Relaxed structures from a DFT study of trifluoroacetylacetone (enol) adsorbed on hydroxylated monoclinic HfO2(-111), with 2.3 terminal OH and 2.3 bridging OH per nm²

They can include metastable forms and reference structures, such as a clean host or a free molecule. Learned potentials proposed many of the starting structures, and made any amorphous part.

A slab (C5F3H17Hf36O80), relaxed in r2SCAN+rVV10 with the first 45 atoms held:
141
Lattice="11.8704 0 0 -4.9449 11.0328 0 0 0 32" pbc="T T F"
H 5.751 0.775 5.004
H 0.148 4.439 5
H 6.411 8.122 5.001
O 6.536 0.742 5.556
O 0.933 4.409 5.553
O 7.196 8.091 5.554
H 7.313 2.317 5.789
H 1.708 5.995 5.787
H -3.897 9.674 5.787
O 7.827 3.063 6.194
O 2.221 6.74 6.193
O -3.384 10.418 6.194
O 10.59 0.437 6.717
O 4.985 4.115 6.717
O -0.62 7.793 6.717
O 4.18 0.523 6.891
O -1.425 4.201 6.891
O 4.84 7.878 6.891
O 1.743 1.992 7.309
Hf 9.5 2.307 7.263
O 8.008 5.67 7.308
Hf 3.895 5.984 7.263
O 2.403 9.348 7.307
Hf -1.71 9.662 7.263
Hf 6.26 0.164 7.485
O 8.253 0.694 7.528
Hf 3.756 2.563 7.468
Hf 0.655 3.841 7.484
O 2.648 4.372 7.528
Hf -1.849 6.241 7.467
Hf 6.92 7.519 7.484
O -2.957 8.05 7.527
Hf 4.416 9.918 7.467
Hf 0.508 0.409 7.787
Hf 6.774 4.087 7.787
Hf 1.168 7.764 7.787
O 5.817 2.115 8.188
O 0.213 5.793 8.187
O 6.478 9.47 8.187
O -0.555 2.245 8.378
O 5.71 5.923 8.378
O 0.104 9.6 8.378
O 8.502 3.201 8.729
O 2.897 6.879 8.728
O -2.708 10.556 8.728
O 3.694 2.76 9.443
O -1.902 6.447 9.432
O 4.362 10.12 9.43
O 6.605 0.151 9.795
O 1.013 3.828 9.79
O 7.277 7.508 9.788
O 0.2 0.296 9.932
O 6.471 3.976 9.94
O 0.863 7.651 9.946
Hf 5.476 1.987 10.321
Hf -0.106 5.652 10.293
Hf 6.155 9.335 10.293
Hf -0.278 2.282 10.516
Hf 5.999 5.956 10.542
O 4.226 0.408 10.633
O -1.387 4.093 10.604
O 4.887 7.768 10.61
Hf 0.394 9.635 10.582
O 9.615 1.681 10.659
Hf 8.507 3.492 10.747
O 4.025 5.357 10.671
Hf 2.908 7.169 10.745
O -1.581 9.035 10.684
Hf -2.685 10.845 10.756
Hf 8.355 0.116 10.972
Hf 2.78 3.79 11.009
Hf -2.845 7.472 10.981
O 1.738 1.79 11.341
O 8.041 5.472 11.344
O 2.44 9.15 11.332
O 7.228 1.948 11.517
O 1.637 5.62 11.512
O -3.961 9.318 11.507
O -1.057 6.672 11.843
O 5.205 10.361 11.836
O 4.558 3.004 11.89
O -0.332 2.529 12.557
O 5.992 6.215 12.569
O 0.384 9.855 12.623
O 8.788 3.523 12.914
O 3.205 7.198 12.902
O -2.379 10.922 12.969
O 2.429 3.641 13.096
O -3.191 7.326 13.075
O 3.076 11.008 13.069
Hf 1.357 1.678 13.437
Hf 7.742 5.371 13.488
Hf 2.138 9.012 13.481
O -0.015 5.043 13.735
O 6.271 8.749 13.715
O 5.523 1.388 13.821
Hf 7.555 1.91 13.779
Hf 1.98 5.595 13.792
Hf -1.107 6.871 13.804
Hf -3.605 9.284 13.794
Hf 5.14 10.559 13.795
Hf 4.521 3.281 13.924
O 0.215 0.092 13.974
Hf -1.296 3.472 14.041
O 6.515 3.784 13.972
Hf 5.012 7.167 14.022
O 0.909 7.418 14.005
Hf -0.584 10.759 14.2
O 9.642 1.564 14.388
O 4.057 5.291 14.396
O -1.545 8.86 14.371
O 3.073 1.695 14.645
O -2.351 5.329 14.579
O 3.944 9.008 14.557
O 0.379 2.701 15.083
O 6.688 6.395 15.096
O 1.218 10.004 15.075
H 0.91 3.459 15.459
H 7.203 7.141 15.498
H 1.7 10.742 15.517
H 3.152 1.761 15.607
O 7.36 1.361 15.735
O 1.72 4.929 15.707
O -3.906 8.748 15.726
O 4.706 2.904 16.118
H 8.207 1.307 16.188
H 2.517 4.88 16.242
O 4.027 0.068 16.305
H -3.14 8.767 16.307
H 6.675 4.277 16.839
C 5.375 2.626 17.146
C 4.54 0.293 17.452
C 6.327 3.655 17.663
C 5.183 1.425 17.895
F 0.172 9.085 17.925
H 7.162 3.205 18.198
H 5.789 4.303 18.363
C -0.534 10.124 18.393
F -1.822 9.735 18.462
H 5.638 1.381 18.874
F -0.119 10.372 19.643

A slab (C5F3H17Hf36O80), relaxed in r2SCAN+rVV10 with the first 45 atoms held:
141
Lattice="11.8704 0 0 -4.9449 11.0328 0 0 0 32" pbc="T T F"
H 5.751 0.775 5.004
H 0.148 4.439 5
H 6.411 8.122 5.001
O 6.536 0.742 5.556
O 0.933 4.409 5.553
O 7.196 8.091 5.554
H 7.313 2.317 5.789
H 1.708 5.995 5.787
H -3.897 9.674 5.787
O 7.827 3.063 6.194
O 2.221 6.74 6.193
O -3.384 10.418 6.194
O 10.59 0.437 6.717
O 4.985 4.115 6.717
O -0.62 7.793 6.717
O 4.18 0.523 6.891
O -1.425 4.201 6.891
O 4.84 7.878 6.891
O 1.743 1.992 7.309
Hf 9.5 2.307 7.263
O 8.008 5.67 7.308
Hf 3.895 5.984 7.263
O 2.403 9.348 7.307
Hf -1.71 9.662 7.263
Hf 6.26 0.164 7.485
O 8.253 0.694 7.528
Hf 3.756 2.563 7.468
Hf 0.655 3.841 7.484
O 2.648 4.372 7.528
Hf -1.849 6.241 7.467
Hf 6.92 7.519 7.484
O -2.957 8.05 7.527
Hf 4.416 9.918 7.467
Hf 0.508 0.409 7.787
Hf 6.774 4.087 7.787
Hf 1.168 7.764 7.787
O 5.817 2.115 8.188
O 0.213 5.793 8.187
O 6.478 9.47 8.187
O -0.555 2.245 8.378
O 5.71 5.923 8.378
O 0.104 9.6 8.378
O 8.502 3.201 8.729
O 2.897 6.879 8.728
O -2.708 10.556 8.728
O 3.704 2.764 9.431
O -1.909 6.434 9.439
O 4.358 10.12 9.431
O 6.615 0.149 9.782
O 1.001 3.841 9.806
O 7.276 7.496 9.793
O 0.201 0.301 9.944
O 6.469 3.976 9.938
O 0.866 7.651 9.939
Hf 5.498 1.973 10.293
Hf -0.132 5.661 10.307
Hf 6.159 9.335 10.292
Hf 5.995 5.951 10.547
Hf 0.391 9.632 10.543
O 4.226 0.412 10.605
Hf -0.273 2.284 10.594
O -1.385 4.088 10.633
O 4.888 7.768 10.606
O 9.626 1.681 10.685
O 4.01 5.359 10.664
Hf 2.917 7.188 10.736
O -1.582 9.03 10.671
Hf -2.698 10.843 10.741
Hf 8.515 3.49 10.764
Hf 8.361 0.119 10.98
Hf 2.763 3.785 10.967
Hf -2.843 7.471 10.999
O 1.783 1.792 11.326
O 2.431 9.153 11.344
O 8.019 5.464 11.367
O 7.237 1.952 11.504
O 1.633 5.641 11.529
O -3.973 9.307 11.497
O 4.554 3.002 11.842
O 5.203 10.351 11.839
O -1.056 6.67 11.872
O -0.27 2.518 12.629
O 5.931 6.178 12.588
O 0.382 9.906 12.567
O 3.215 7.204 12.893
O -2.397 10.868 12.905
O 8.805 3.51 12.966
O 2.435 3.66 13.062
O -3.198 7.352 13.073
O 3.075 11.009 13.073
Hf 1.477 1.649 13.462
Hf 7.714 5.351 13.502
Hf 2.134 9.052 13.495
O 5.593 1.395 13.734
Hf 1.961 5.629 13.672
O 6.245 8.719 13.743
Hf 7.594 1.921 13.808
Hf 4.487 3.2 13.805
O 0.014 5.047 13.804
Hf -3.625 9.269 13.804
Hf 5.152 10.559 13.801
Hf -1.111 6.908 13.866
O 0.911 7.462 13.916
O 0.245 0.057 13.977
O 6.481 3.772 14.013
Hf -0.598 10.825 14.032
Hf 4.992 7.146 14.053
Hf -1.282 3.47 14.201
O 9.661 1.512 14.396
O -1.55 8.934 14.413
O 3.92 5.245 14.489
O -2.385 5.395 14.497
O 3.268 1.655 14.568
O 3.914 9.009 14.574
O 0.534 2.607 15.041
O 6.654 6.376 15.107
O 1.084 10.073 15.084
H 7.176 7.122 15.506
H 1.6 10.813 15.5
O 7.302 1.352 15.739
O 7.965 8.663 15.732
H 0.917 2.922 15.867
O 1.689 5.601 15.929
H -1.172 5.452 16.192
H 8.1 1.339 16.276
O -1.455 3.834 16.302
O -0.54 6.231 16.251
H -3.109 8.602 16.266
H 2.5 5.329 16.383
C 0.571 5.751 16.918
F 1.27 8.008 17.182
C -0.656 3.611 17.33
H 11.045 1.503 17.408
C 0.34 4.479 17.655
C 1.071 6.875 17.847
C -0.916 2.353 18.091
F 2.247 6.511 18.411
H 9.928 2.365 18.464
H 0.956 4.295 18.524
F 0.198 7.106 18.83
H -0.231 2.223 18.926

A slab (C5F3H17Hf36O80), relaxed in r2SCAN+rVV10 with the first 45 atoms held:
141
Lattice="11.8704 0 0 -4.9449 11.0328 0 0 0 32" pbc="T T F"
H 5.751 0.775 5.004
H 0.148 4.439 5
H 6.411 8.122 5.001
O 6.536 0.742 5.556
O 0.933 4.409 5.553
O 7.196 8.091 5.554
H 7.313 2.317 5.789
H 1.708 5.995 5.787
H -3.897 9.674 5.787
O 7.827 3.063 6.194
O 2.221 6.74 6.193
O -3.384 10.418 6.194
O 10.59 0.437 6.717
O 4.985 4.115 6.717
O -0.62 7.793 6.717
O 4.18 0.523 6.891
O -1.425 4.201 6.891
O 4.84 7.878 6.891
O 1.743 1.992 7.309
Hf 9.5 2.307 7.263
O 8.008 5.67 7.308
Hf 3.895 5.984 7.263
O 2.403 9.348 7.307
Hf -1.71 9.662 7.263
Hf 6.26 0.164 7.485
O 8.253 0.694 7.528
Hf 3.756 2.563 7.468
Hf 0.655 3.841 7.484
O 2.648 4.372 7.528
Hf -1.849 6.241 7.467
Hf 6.92 7.519 7.484
O -2.957 8.05 7.527
Hf 4.416 9.918 7.467
Hf 0.508 0.409 7.787
Hf 6.774 4.087 7.787
Hf 1.168 7.764 7.787
O 5.817 2.115 8.188
O 0.213 5.793 8.187
O 6.478 9.47 8.187
O -0.555 2.245 8.378
O 5.71 5.923 8.378
O 0.104 9.6 8.378
O 8.502 3.201 8.729
O 2.897 6.879 8.728
O -2.708 10.556 8.728
O 3.696 2.767 9.433
O -1.904 6.436 9.433
O 4.358 10.111 9.436
O 6.61 0.143 9.789
O 1.01 3.827 9.788
O 7.272 7.516 9.8
O 0.205 0.29 9.938
O 6.467 3.983 9.944
O 0.864 7.653 9.937
Hf 5.493 1.983 10.296
Hf -0.106 5.65 10.293
Hf 6.142 9.332 10.294
Hf -0.269 2.274 10.544
Hf 0.388 9.628 10.547
O 4.223 0.411 10.609
O -1.374 4.089 10.623
Hf 5.991 5.963 10.6
O 4.882 7.77 10.621
O 9.626 1.676 10.663
Hf 8.51 3.493 10.746
O 4.023 5.361 10.696
O -1.599 9.035 10.669
Hf -2.692 10.859 10.74
Hf 2.913 7.174 10.759
Hf 8.358 0.124 10.981
Hf 2.758 3.792 10.987
Hf -2.846 7.46 10.974
O 1.766 1.79 11.343
O 8.045 5.472 11.341
O 2.421 9.146 11.359
O 7.236 1.958 11.488
O 1.641 5.636 11.506
O -3.983 9.307 11.544
O 4.541 2.995 11.844
O -1.047 6.69 11.835
O 5.22 10.355 11.854
O -0.296 2.496 12.576
O 6.005 6.243 12.627
O 0.347 9.863 12.582
O 8.806 3.516 12.912
O -2.407 10.875 12.896
O 3.207 7.218 12.971
O 8.015 0.006 13.051
O 2.393 3.63 13.07
O -3.169 7.331 13.077
Hf 1.467 1.681 13.507
Hf 7.732 5.342 13.482
Hf 2.12 9.043 13.505
O 5.594 1.366 13.727
O -0.01 5.058 13.693
Hf -3.623 9.291 13.703
Hf 7.583 1.921 13.811
Hf 4.488 3.196 13.812
Hf 1.998 5.59 13.79
Hf -1.1 6.868 13.796
Hf 5.148 10.592 13.813
O 6.268 8.747 13.866
O 0.268 0.074 14.041
Hf -1.26 3.466 14.03
O 6.509 3.755 13.983
O 0.895 7.443 14.026
Hf -0.607 10.825 14.047
Hf 4.963 7.171 14.205
O 4.048 5.176 14.316
O 9.659 1.569 14.414
O -1.62 8.934 14.447
O 3.894 9.121 14.524
O 3.253 1.639 14.559
O -2.322 5.333 14.562
O 0.416 2.714 15.089
O 6.809 6.353 15.106
O 1.057 10.059 15.107
H 0.931 3.472 15.483
H 1.577 10.811 15.506
O 7.288 1.3 15.721
O 1.677 5.001 15.707
H 7.521 7.654 15.695
O 8.004 8.54 15.802
H 6.513 5.77 15.866
H -2.999 8.365 16.185
H 8.04 1.308 16.318
H 2.437 4.937 16.297
O 4.543 7.108 16.25
H 2.006 7.753 16.809
O 6.025 4.69 16.908
F 4.417 2.353 17.183
C 3.821 6.735 17.234
C 5.012 4.581 17.609
C 2.717 7.663 17.636
H 3.132 8.66 17.799
C 3.991 5.516 17.889
C 4.831 3.161 18.192
H 2.19 7.327 18.526
F 5.975 2.667 18.664
H 3.276 5.256 18.657
F 3.912 3.075 19.167

A slab (C5F3H17Hf36O80), relaxed in r2SCAN+rVV10 with the first 45 atoms held:
141
Lattice="11.8704 0 0 -4.9449 11.0328 0 0 0 32" pbc="T T F"
H 5.751 0.775 5.004
H 0.148 4.439 5
H 6.411 8.122 5.001
O 6.536 0.742 5.556
O 0.933 4.409 5.553
O 7.196 8.091 5.554
H 7.313 2.317 5.789
H 1.708 5.995 5.787
H -3.897 9.674 5.787
O 7.827 3.063 6.194
O 2.221 6.74 6.193
O -3.384 10.418 6.194
O 10.59 0.437 6.717
O 4.985 4.115 6.717
O -0.62 7.793 6.717
O 4.18 0.523 6.891
O -1.425 4.201 6.891
O 4.84 7.878 6.891
O 1.743 1.992 7.309
Hf 9.5 2.307 7.263
O 8.008 5.67 7.308
Hf 3.895 5.984 7.263
O 2.403 9.348 7.307
Hf -1.71 9.662 7.263
Hf 6.26 0.164 7.485
O 8.253 0.694 7.528
Hf 3.756 2.563 7.468
Hf 0.655 3.841 7.484
O 2.648 4.372 7.528
Hf -1.849 6.241 7.467
Hf 6.92 7.519 7.484
O -2.957 8.05 7.527
Hf 4.416 9.918 7.467
Hf 0.508 0.409 7.787
Hf 6.774 4.087 7.787
Hf 1.168 7.764 7.787
O 5.817 2.115 8.188
O 0.213 5.793 8.187
O 6.478 9.47 8.187
O -0.555 2.245 8.378
O 5.71 5.923 8.378
O 0.104 9.6 8.378
O 8.502 3.201 8.729
O 2.897 6.879 8.728
O -2.708 10.556 8.728
O 3.697 2.756 9.436
O -1.908 6.444 9.432
O 4.361 10.113 9.433
O 6.611 0.161 9.8
O 1.005 3.82 9.789
O 7.276 7.505 9.788
O 0.204 0.298 9.937
O 6.47 3.968 9.938
O 0.862 7.66 9.944
Hf 5.482 1.977 10.294
Hf -0.112 5.66 10.295
Hf 6.16 9.328 10.293
Hf -0.272 2.272 10.547
Hf 5.997 5.952 10.544
O 4.222 0.414 10.62
O -1.381 4.089 10.609
O 4.891 7.766 10.623
Hf 0.386 9.64 10.6
O 9.612 1.679 10.668
Hf 8.518 3.504 10.741
O 4.021 5.354 10.663
Hf 2.905 7.17 10.746
O -1.582 9.038 10.696
Hf -2.692 10.851 10.759
Hf 8.365 0.104 10.973
Hf 2.753 3.801 10.981
Hf -2.847 7.469 10.986
O 8.031 5.468 11.342
O 2.44 9.149 11.34
O 1.761 1.79 11.359
O 7.228 1.951 11.543
O 1.631 5.635 11.488
O -3.964 9.313 11.506
O -1.063 6.672 11.843
O 5.219 10.367 11.835
O 4.56 3 11.854
O -0.313 2.507 12.582
O 5.97 6.174 12.575
O 0.4 9.92 12.626
O 8.804 3.519 12.896
O 3.202 7.193 12.911
O -2.397 10.894 12.971
O 2.41 3.683 13.052
O -3.211 7.307 13.069
O 3.097 11.009 13.076
Hf 1.46 1.687 13.506
Hf 7.733 5.358 13.506
Hf 2.128 9.02 13.48
Hf 7.588 1.936 13.702
O -0.01 5.043 13.728
O 6.257 8.735 13.693
Hf 4.488 3.236 13.814
Hf 1.978 5.599 13.811
Hf -1.117 6.873 13.811
Hf -3.607 9.267 13.789
Hf 5.167 10.546 13.795
O 5.608 1.392 13.865
O 0.235 0.086 14.027
Hf -1.266 3.469 14.047
O 6.533 3.751 14.041
Hf 5.006 7.144 14.029
O 0.905 7.433 13.984
Hf -0.64 10.848 14.205
O -1.555 8.852 14.317
O 9.591 1.578 14.447
O 4.055 5.247 14.413
O 3.235 1.764 14.525
O -2.352 5.315 14.557
O 3.944 9.011 14.561
O 0.397 2.704 15.107
O 6.681 6.391 15.088
O 1.209 10.035 15.102
H 0.917 3.455 15.506
H 7.197 7.149 15.481
H 6.863 0.301 15.693
O 1.685 4.977 15.72
O 7.945 8.672 15.706
O 7.344 1.188 15.802
H 0.92 9.452 15.866
H 8.213 1.013 16.183
H 2.437 4.984 16.317
H -3.162 8.602 16.291
O -1.058 10.78 16.252
H 1.347 0.368 16.813
O 0.456 8.373 16.909
F -1.145 6.022 17.138
C -1.777 10.391 17.232
C 2.056 0.274 17.641
C -0.564 8.246 17.597
H 2.464 1.271 17.817
C -1.597 9.167 17.877
C -0.737 6.817 18.16
H -3.416 10.956 18.525
F 0.409 6.322 18.626
H -2.313 8.894 18.639
F -1.656 6.711 19.133

A slab (C5F3H17Hf36O80), relaxed in r2SCAN+rVV10 with the first 45 atoms held:
141
Lattice="11.8704 0 0 -4.9449 11.0328 0 0 0 32" pbc="T T F"
H 5.751 0.775 5.004
H 0.148 4.439 5
H 6.411 8.122 5.001
O 6.536 0.742 5.556
O 0.933 4.409 5.553
O 7.196 8.091 5.554
H 7.313 2.317 5.789
H 1.708 5.995 5.787
H -3.897 9.674 5.787
O 7.827 3.063 6.194
O 2.221 6.74 6.193
O -3.384 10.418 6.194
O 10.59 0.437 6.717
O 4.985 4.115 6.717
O -0.62 7.793 6.717
O 4.18 0.523 6.891
O -1.425 4.201 6.891
O 4.84 7.878 6.891
O 1.743 1.992 7.309
Hf 9.5 2.307 7.263
O 8.008 5.67 7.308
Hf 3.895 5.984 7.263
O 2.403 9.348 7.307
Hf -1.71 9.662 7.263
Hf 6.26 0.164 7.485
O 8.253 0.694 7.528
Hf 3.756 2.563 7.468
Hf 0.655 3.841 7.484
O 2.648 4.372 7.528
Hf -1.849 6.241 7.467
Hf 6.92 7.519 7.484
O -2.957 8.05 7.527
Hf 4.416 9.918 7.467
Hf 0.508 0.409 7.787
Hf 6.774 4.087 7.787
Hf 1.168 7.764 7.787
O 5.817 2.115 8.188
O 0.213 5.793 8.187
O 6.478 9.47 8.187
O -0.555 2.245 8.378
O 5.71 5.923 8.378
O 0.104 9.6 8.378
O 8.502 3.201 8.729
O 2.897 6.879 8.728
O -2.708 10.556 8.728
O 3.697 2.756 9.436
O -1.908 6.444 9.432
O 4.361 10.113 9.433
O 6.612 0.161 9.8
O 1.005 3.82 9.789
O 7.276 7.505 9.788
O 0.204 0.298 9.937
O 6.47 3.968 9.938
O 0.862 7.66 9.944
Hf 5.482 1.978 10.294
Hf -0.112 5.66 10.295
Hf 6.16 9.328 10.293
Hf -0.272 2.272 10.547
Hf 5.997 5.952 10.544
O 4.222 0.415 10.62
O -1.381 4.089 10.609
O 4.891 7.766 10.623
Hf 0.386 9.64 10.6
O 9.612 1.68 10.668
Hf 8.518 3.504 10.741
O 4.021 5.354 10.663
Hf 2.905 7.17 10.746
O -1.582 9.038 10.696
Hf -2.692 10.851 10.759
Hf 8.365 0.104 10.974
Hf 2.753 3.801 10.981
Hf -2.847 7.469 10.986
O 8.031 5.468 11.343
O 2.44 9.149 11.34
O 1.761 1.79 11.359
O 7.228 1.951 11.544
O 1.631 5.635 11.488
O -3.964 9.313 11.506
O -1.063 6.672 11.843
O 5.219 10.367 11.835
O 4.56 3 11.854
O -0.313 2.507 12.582
O 5.97 6.174 12.575
O 0.401 9.92 12.627
O 8.804 3.52 12.896
O 3.201 7.193 12.911
O -2.397 10.895 12.971
O 2.41 3.683 13.052
O -3.211 7.307 13.07
O 3.097 11.009 13.076
Hf 1.461 1.687 13.506
Hf 7.733 5.358 13.507
Hf 2.128 9.02 13.481
Hf 7.588 1.936 13.703
O -0.01 5.043 13.727
O 6.257 8.735 13.693
Hf 4.488 3.236 13.814
Hf 1.978 5.599 13.811
Hf -1.117 6.873 13.811
Hf -3.607 9.267 13.789
Hf 5.167 10.546 13.795
O 5.608 1.392 13.866
O 0.235 0.087 14.027
Hf -1.266 3.469 14.048
O 6.533 3.752 14.041
Hf 5.006 7.144 14.029
O 0.905 7.432 13.983
Hf -0.64 10.848 14.206
O -1.555 8.853 14.316
O 9.591 1.578 14.447
O 4.055 5.247 14.413
O 3.235 1.764 14.525
O -2.352 5.316 14.559
O 3.944 9.011 14.561
O 0.398 2.704 15.107
O 6.681 6.392 15.088
O 1.209 10.034 15.103
H 0.917 3.455 15.506
H 7.196 7.151 15.481
H 6.863 0.302 15.694
O 1.684 4.977 15.72
O 7.945 8.675 15.706
O 7.344 1.188 15.802
H 0.921 9.453 15.867
H 8.212 1.014 16.186
H 2.436 4.985 16.317
H -3.162 8.602 16.292
O -1.056 10.78 16.252
H 1.357 0.385 16.805
O 0.459 8.376 16.914
F -1.143 6.021 17.159
C -1.777 10.391 17.231
C 2.056 0.273 17.639
C -0.561 8.249 17.602
H 2.468 1.266 17.836
C -1.597 9.168 17.877
C -0.731 6.823 18.174
H -3.427 10.946 18.513
F 0.416 6.332 18.64
H -2.314 8.896 18.638
F -1.647 6.724 19.15

A slab (C5F3H17Hf36O80), relaxed in r2SCAN+rVV10 with the first 45 atoms held:
141
Lattice="11.8704 0 0 -4.9449 11.0328 0 0 0 32" pbc="T T F"
H 5.751 0.775 5.004
H 0.148 4.439 5
H 6.411 8.122 5.001
O 6.536 0.742 5.556
O 0.933 4.409 5.553
O 7.196 8.091 5.554
H 7.313 2.317 5.789
H 1.708 5.995 5.787
H -3.897 9.674 5.787
O 7.827 3.063 6.194
O 2.221 6.74 6.193
O -3.384 10.418 6.194
O 10.59 0.437 6.717
O 4.985 4.115 6.717
O -0.62 7.793 6.717
O 4.18 0.523 6.891
O -1.425 4.201 6.891
O 4.84 7.878 6.891
O 1.743 1.992 7.309
Hf 9.5 2.307 7.263
O 8.008 5.67 7.308
Hf 3.895 5.984 7.263
O 2.403 9.348 7.307
Hf -1.71 9.662 7.263
Hf 6.26 0.164 7.485
O 8.253 0.694 7.528
Hf 3.756 2.563 7.468
Hf 0.655 3.841 7.484
O 2.648 4.372 7.528
Hf -1.849 6.241 7.467
Hf 6.92 7.519 7.484
O -2.957 8.05 7.527
Hf 4.416 9.918 7.467
Hf 0.508 0.409 7.787
Hf 6.774 4.087 7.787
Hf 1.168 7.764 7.787
O 5.817 2.115 8.188
O 0.213 5.793 8.187
O 6.478 9.47 8.187
O -0.555 2.245 8.378
O 5.71 5.923 8.378
O 0.104 9.6 8.378
O 8.502 3.201 8.729
O 2.897 6.879 8.728
O -2.708 10.556 8.728
O 3.697 2.767 9.433
O -1.904 6.436 9.433
O 4.358 10.111 9.436
O 6.611 0.142 9.789
O 1.01 3.827 9.788
O 7.272 7.516 9.8
O 0.205 0.29 9.938
O 6.468 3.983 9.944
O 0.864 7.653 9.937
Hf 5.494 1.983 10.296
Hf -0.105 5.65 10.293
Hf 6.143 9.332 10.293
Hf -0.268 2.274 10.544
Hf 0.388 9.627 10.547
O 4.224 0.411 10.609
O -1.374 4.089 10.622
Hf 5.992 5.963 10.6
O 4.882 7.77 10.62
O 9.626 1.676 10.663
Hf 8.51 3.492 10.746
O 4.023 5.361 10.695
O -1.598 9.035 10.668
Hf -2.692 10.859 10.74
Hf 2.914 7.174 10.76
Hf 8.358 0.123 10.981
Hf 2.759 3.792 10.987
Hf -2.845 7.46 10.973
O 1.766 1.79 11.342
O 8.046 5.472 11.34
O 2.422 9.145 11.36
O 7.236 1.957 11.488
O 1.641 5.635 11.506
O -3.983 9.307 11.543
O 4.542 2.995 11.844
O -1.046 6.69 11.835
O 5.22 10.355 11.853
O -0.295 2.497 12.575
O 6.005 6.242 12.627
O 0.348 9.862 12.582
O 8.807 3.516 12.912
O -2.406 10.874 12.895
O 3.209 7.217 12.971
O 8.016 0.005 13.052
O 2.395 3.63 13.07
O -3.168 7.332 13.076
Hf 1.467 1.68 13.506
Hf 7.733 5.343 13.481
Hf 2.121 9.042 13.506
O 5.596 1.366 13.729
O -0.008 5.058 13.694
Hf -3.622 9.292 13.701
Hf 7.584 1.921 13.811
Hf 4.489 3.195 13.812
Hf 1.999 5.589 13.789
Hf -1.098 6.868 13.795
Hf 5.148 10.591 13.813
O 6.268 8.748 13.864
O 0.268 0.074 14.04
Hf -1.259 3.466 14.029
O 6.51 3.755 13.986
O 0.896 7.442 14.028
Hf -0.606 10.824 14.047
Hf 4.966 7.17 14.206
O 4.051 5.175 14.319
O 9.661 1.569 14.413
O -1.619 8.933 14.447
O 3.896 9.119 14.525
O 3.253 1.637 14.556
O -2.321 5.333 14.561
O 0.416 2.713 15.088
O 6.817 6.361 15.101
O 1.058 10.059 15.107
H 0.932 3.472 15.48
H 1.578 10.81 15.506
O 7.292 1.298 15.72
O 1.681 4.993 15.706
H 7.525 7.66 15.691
O 8.005 8.547 15.802
H 6.535 5.781 15.869
H -2.997 8.373 16.183
H 8.045 1.305 16.316
H 2.447 4.921 16.288
O 4.551 7.104 16.255
H 2.015 7.723 16.815
O 6.087 4.708 16.918
F 4.485 2.35 17.099
C 3.834 6.706 17.233
C 5.059 4.567 17.592
C 2.717 7.614 17.647
H 3.124 8.608 17.844
C 4.018 5.48 17.872
C 4.888 3.131 18.135
H 2.183 7.25 18.521
F 6.032 2.631 18.599
H 3.3 5.197 18.628
F 3.963 3.008 19.101
